Relaxed crystal structures

Mg2TeS (I-42d), relaxed in HSEsol:
{"group": "I-42d", "cell": {"a": 6.04, "c": 11.933}, "sites": [["Mg", "8d", 0.2932, 0.25, 0.125], ["Te", "4a", 0, 0, 0], ["S", "4b", 0, 0, 0.5]]}

PbMg15Te8S8 (C2), relaxed in HSEsol:
{"group": "C2", "cell": {"a": 12.259, "b": 11.934, "c": 13.375, "beta": 115.39}, "sites": [["Pb", "2a", 0, 0, 0], ["Mg", "2a", 0, 0.4602, 0], ["Mg", "2b", 0, 0.2122, 0.5], ["Mg", "2b", 0, 0.7157, 0.5], ["Mg", "4c", 0.1233, 0.4388, 0.739], ["Mg", "4c", 0.1467, 0.9444, 0.7513], ["Mg", "4c", 0.152, 0.6933, 0.2507], ["Mg", "4c", 0.1587, 0.1941, 0.2569], ["Mg", "4c", 0.2399, 0.6744, 0.9966], ["Mg", "4c", 0.2429, 0.9212, 0.4926], ["Te", "4c", 0.0549, 0.8191, 0.8731], ["Te", "4c", 0.0584, 0.3056, 0.8758], ["Te", "4c", 0.0594, 0.0671, 0.3704], ["Te", "4c", 0.0768, 0.5681, 0.3834], ["S", "4c", 0.1834, 0.315, 0.6242], ["S", "4c", 0.1827, 0.821, 0.6213], ["S", "4c", 0.185, 0.5636, 0.1232], ["S", "4c", 0.2336, 0.0779, 0.1514]]}

Mg15SnTe8S8 (C2), relaxed in HSEsol:
{"group": "C2", "cell": {"a": 12.256, "b": 11.853, "c": 13.38, "beta": 115.22}, "sites": [["Mg", "2a", 0, 0, 0], ["Mg", "2a", 0, 0.4942, 0], ["Mg", "2b", 0, 0.7435, 0.5], ["Mg", "4c", 0.1209, 0.7207, 0.238], ["Mg", "4c", 0.1469, 0.2281, 0.2525], ["Mg", "4c", 0.1512, 0.9792, 0.7491], ["Mg", "4c", 0.1587, 0.4742, 0.7552], ["Mg", "4c", 0.2411, 0.9569, 0.4969], ["Mg", "4c", 0.2441, 0.2038, 0.9948], ["Sn", "2b", 0, 0.2864, 0.5], ["Te", "4c", 0.0555, 0.1061, 0.3779], ["Te", "4c", 0.0571, 0.5876, 0.3755], ["Te", "4c", 0.0601, 0.3487, 0.8708], ["Te", "4c", 0.077, 0.8532, 0.8825], ["S", "4c", 0.1835, 0.103, 0.1235], ["S", "4c", 0.1827, 0.5982, 0.1232], ["S", "4c", 0.1845, 0.8473, 0.6231], ["S", "4c", 0.2329, 0.3559, 0.6497]]}

Mg16OTe8S7 (I-4), relaxed in HSEsol:
{"group": "I-4", "cell": {"a": 8.473, "c": 23.196}, "sites": [["Mg", "8g", 0.0193, 0.2323, 0.4377], ["Mg", "8g", 0.0215, 0.7195, 0.6817], ["Mg", "8g", 0.023, 0.7336, 0.1887], ["Mg", "8g", 0.0255, 0.195, 0.9487], ["O", "2a", 0, 0, 0], ["Te", "4e", 0, 0, 0.2575], ["Te", "4f", 0, 0.5, 0.5033], ["Te", "8g", 0.2374, 0.7592, 0.8793], ["S", "2b", 0, 0, 0.5], ["S", "2c", 0, 0.5, 0.25], ["S", "2d", 0, 0.5, 0.75], ["S", "8g", 0.2425, 0.2427, 0.8791]]}

Mg15HgTe8S8 (C2), relaxed in HSEsol:
{"group": "C2", "cell": {"a": 12.088, "b": 12.089, "c": 13.374, "beta": 116.85}, "sites": [["Mg", "2a", 0, 0, 0], ["Mg", "2a", 0, 0.4997, 0], ["Mg", "2b", 0, 0.2497, 0.5], ["Mg", "4c", 0.1008, 0.2708, 0.2484], ["Mg", "4c", 0.1028, 0.0231, 0.7518], ["Mg", "4c", 0.1038, 0.5215, 0.7499], ["Mg", "4c", 0.1036, 0.771, 0.2492], ["Mg", "4c", 0.248, 0.5454, 0.5018], ["Mg", "4c", 0.2496, 0.7938, 0.9987], ["Hg", "2b", 0, 0.7631, 0.5], ["Te", "4c", 0.1872, 0.1466, 0.1253], ["Te", "4c", 0.1874, 0.6469, 0.1234], ["Te", "4c", 0.1876, 0.3958, 0.6252], ["Te", "4c", 0.1942, 0.9018, 0.6299], ["S", "4c", 0.0618, 0.8967, 0.8749], ["S", "4c", 0.0625, 0.1466, 0.3749], ["S", "4c", 0.0629, 0.6454, 0.3722], ["S", "4c", 0.0636, 0.3968, 0.8758]]}

Mg15CdTe8S8 (C2), relaxed in HSEsol:
{"group": "C2", "cell": {"a": 12.089, "b": 12.09, "c": 13.368, "beta": 116.86}, "sites": [["Mg", "2a", 0, 0, 0], ["Mg", "2a", 0, 0.5002, 0], ["Mg", "2b", 0, 0.2501, 0.5], ["Mg", "4c", 0.1453, 0.2287, 0.249], ["Mg", "4c", 0.1473, 0.7287, 0.249], ["Mg", "4c", 0.1466, 0.9787, 0.7503], ["Mg", "4c", 0.1482, 0.4773, 0.7512], ["Mg", "4c", 0.2484, 0.9558, 0.499], ["Mg", "4c", 0.2491, 0.7063, 0.9988], ["Cd", "2b", 0, 0.7437, 0.5], ["Te", "4c", 0.0624, 0.1037, 0.3749], ["Te", "4c", 0.0619, 0.8534, 0.8746], ["Te", "4c", 0.0632, 0.6001, 0.3715], ["Te", "4c", 0.064, 0.353, 0.8764], ["S", "4c", 0.1871, 0.1032, 0.1252], ["S", "4c", 0.1876, 0.3532, 0.6251], ["S", "4c", 0.1876, 0.6034, 0.1243], ["S", "4c", 0.191, 0.8548, 0.6276]]}

SrMg15Te8S8 (C2), relaxed in HSEsol:
{"group": "C2", "cell": {"a": 12.285, "b": 11.915, "c": 13.396, "beta": 115.48}, "sites": [["Sr", "2a", 0, 0, 0], ["Mg", "2a", 0, 0.4334, 0], ["Mg", "2b", 0, 0.1909, 0.5], ["Mg", "2b", 0, 0.6894, 0.5], ["Mg", "4c", 0.1272, 0.4133, 0.7423], ["Mg", "4c", 0.1459, 0.9209, 0.7511], ["Mg", "4c", 0.1481, 0.6683, 0.2501], ["Mg", "4c", 0.163, 0.1732, 0.2619], ["Mg", "4c", 0.2279, 0.6545, 0.9916], ["Mg", "4c", 0.2425, 0.8976, 0.4902], ["Te", "4c", 0.0507, 0.8006, 0.8703], ["Te", "4c", 0.06, 0.0457, 0.3709], ["Te", "4c", 0.0598, 0.2764, 0.878], ["Te", "4c", 0.0745, 0.5403, 0.3824], ["S", "4c", 0.1801, 0.7995, 0.6181], ["S", "4c", 0.1832, 0.539, 0.1225], ["S", "4c", 0.1851, 0.29, 0.6263], ["S", "4c", 0.234, 0.0588, 0.1515]]}

Mg15BeTe8S8 (C2), relaxed in HSEsol:
{"group": "C2", "cell": {"a": 11.951, "b": 12.003, "c": 13.163, "beta": 116.41}, "sites": [["Mg", "2a", 0, 0, 0], ["Mg", "2a", 0, 0.498, 0], ["Mg", "2b", 0, 0.2478, 0.5], ["Mg", "4c", 0.0964, 0.7728, 0.2571], ["Mg", "4c", 0.1035, 0.0169, 0.7462], ["Mg", "4c", 0.1029, 0.5269, 0.7442], ["Mg", "4c", 0.1097, 0.2721, 0.2535], ["Mg", "4c", 0.2478, 0.2927, 0.9896], ["Mg", "4c", 0.2478, 0.5434, 0.4995], ["Be", "2b", 0, 0.7503, 0.5], ["Te", "4c", 0.1717, 0.8843, 0.6118], ["Te", "4c", 0.1852, 0.6432, 0.1347], ["Te", "4c", 0.1882, 0.1481, 0.1209], ["Te", "4c", 0.1887, 0.3937, 0.625], ["S", "4c", 0.0554, 0.6559, 0.3913], ["S", "4c", 0.0587, 0.3984, 0.8681], ["S", "4c", 0.0633, 0.1441, 0.3746], ["S", "4c", 0.0662, 0.8947, 0.8773]]}

CaMg15Te8S8 (C2), relaxed in HSEsol:
{"group": "C2", "cell": {"a": 12.205, "b": 12.062, "c": 13.361, "beta": 116.23}, "sites": [["Ca", "2a", 0, 0, 0], ["Mg", "2a", 0, 0.4716, 0], ["Mg", "2b", 0, 0.2251, 0.5], ["Mg", "2b", 0, 0.7245, 0.5], ["Mg", "4c", 0.1341, 0.4515, 0.7444], ["Mg", "4c", 0.1472, 0.9545, 0.7496], ["Mg", "4c", 0.149, 0.7019, 0.2512], ["Mg", "4c", 0.155, 0.207, 0.2564], ["Mg", "4c", 0.2393, 0.6854, 0.9959], ["Mg", "4c", 0.2446, 0.932, 0.493], ["Te", "4c", 0.0572, 0.828, 0.8688], ["Te", "4c", 0.06, 0.0796, 0.3719], ["Te", "4c", 0.0612, 0.3206, 0.8762], ["Te", "4c", 0.0711, 0.5765, 0.3809], ["S", "4c", 0.1837, 0.8315, 0.6203], ["S", "4c", 0.1855, 0.5758, 0.1236], ["S", "4c", 0.1858, 0.3265, 0.6259], ["S", "4c", 0.214, 0.0873, 0.1411]]}

Mg16Te8SeS7 (I-4), relaxed in HSEsol:
{"group": "I-4", "cell": {"a": 8.564, "c": 23.896}, "sites": [["Mg", "8g", 0.0213, 0.2696, 0.3112], ["Mg", "8g", 0.0218, 0.273, 0.8128], ["Mg", "8g", 0.0216, 0.764, 0.0652], ["Mg", "8g", 0.0223, 0.7723, 0.5624], ["Te", "4e", 0, 0, 0.2483], ["Te", "4f", 0, 0.5, 0.5003], ["Te", "8g", 0.2472, 0.2485, 0.6258], ["Se", "2a", 0, 0, 0], ["S", "2b", 0, 0, 0.5], ["S", "2c", 0, 0.5, 0.25], ["S", "2d", 0, 0.5, 0.75], ["S", "8g", 0.2478, 0.7521, 0.626]]}

Mg15SnTe8S8 (C2), no spin, relaxed in HSEsol:
{"group": "C2", "cell": {"a": 12.259, "b": 11.848, "c": 13.382, "beta": 115.22}, "sites": [["Mg", "2a", 0, 0, 0], ["Mg", "2a", 0, 0.494, 0], ["Mg", "2b", 0, 0.7434, 0.5], ["Mg", "4c", 0.1208, 0.7206, 0.2379], ["Mg", "4c", 0.1468, 0.2279, 0.2525], ["Mg", "4c", 0.1511, 0.979, 0.7491], ["Mg", "4c", 0.1587, 0.474, 0.7552], ["Mg", "4c", 0.2412, 0.9566, 0.4969], ["Mg", "4c", 0.2441, 0.2035, 0.9949], ["Sn", "2b", 0, 0.2861, 0.5], ["Te", "4c", 0.0555, 0.1059, 0.3779], ["Te", "4c", 0.0571, 0.5874, 0.3755], ["Te", "4c", 0.0602, 0.3485, 0.8708], ["Te", "4c", 0.0769, 0.853, 0.8826], ["S", "4c", 0.1827, 0.598, 0.1232], ["S", "4c", 0.1835, 0.1028, 0.1235], ["S", "4c", 0.1846, 0.8471, 0.6232], ["S", "4c", 0.2328, 0.3557, 0.6496]]}
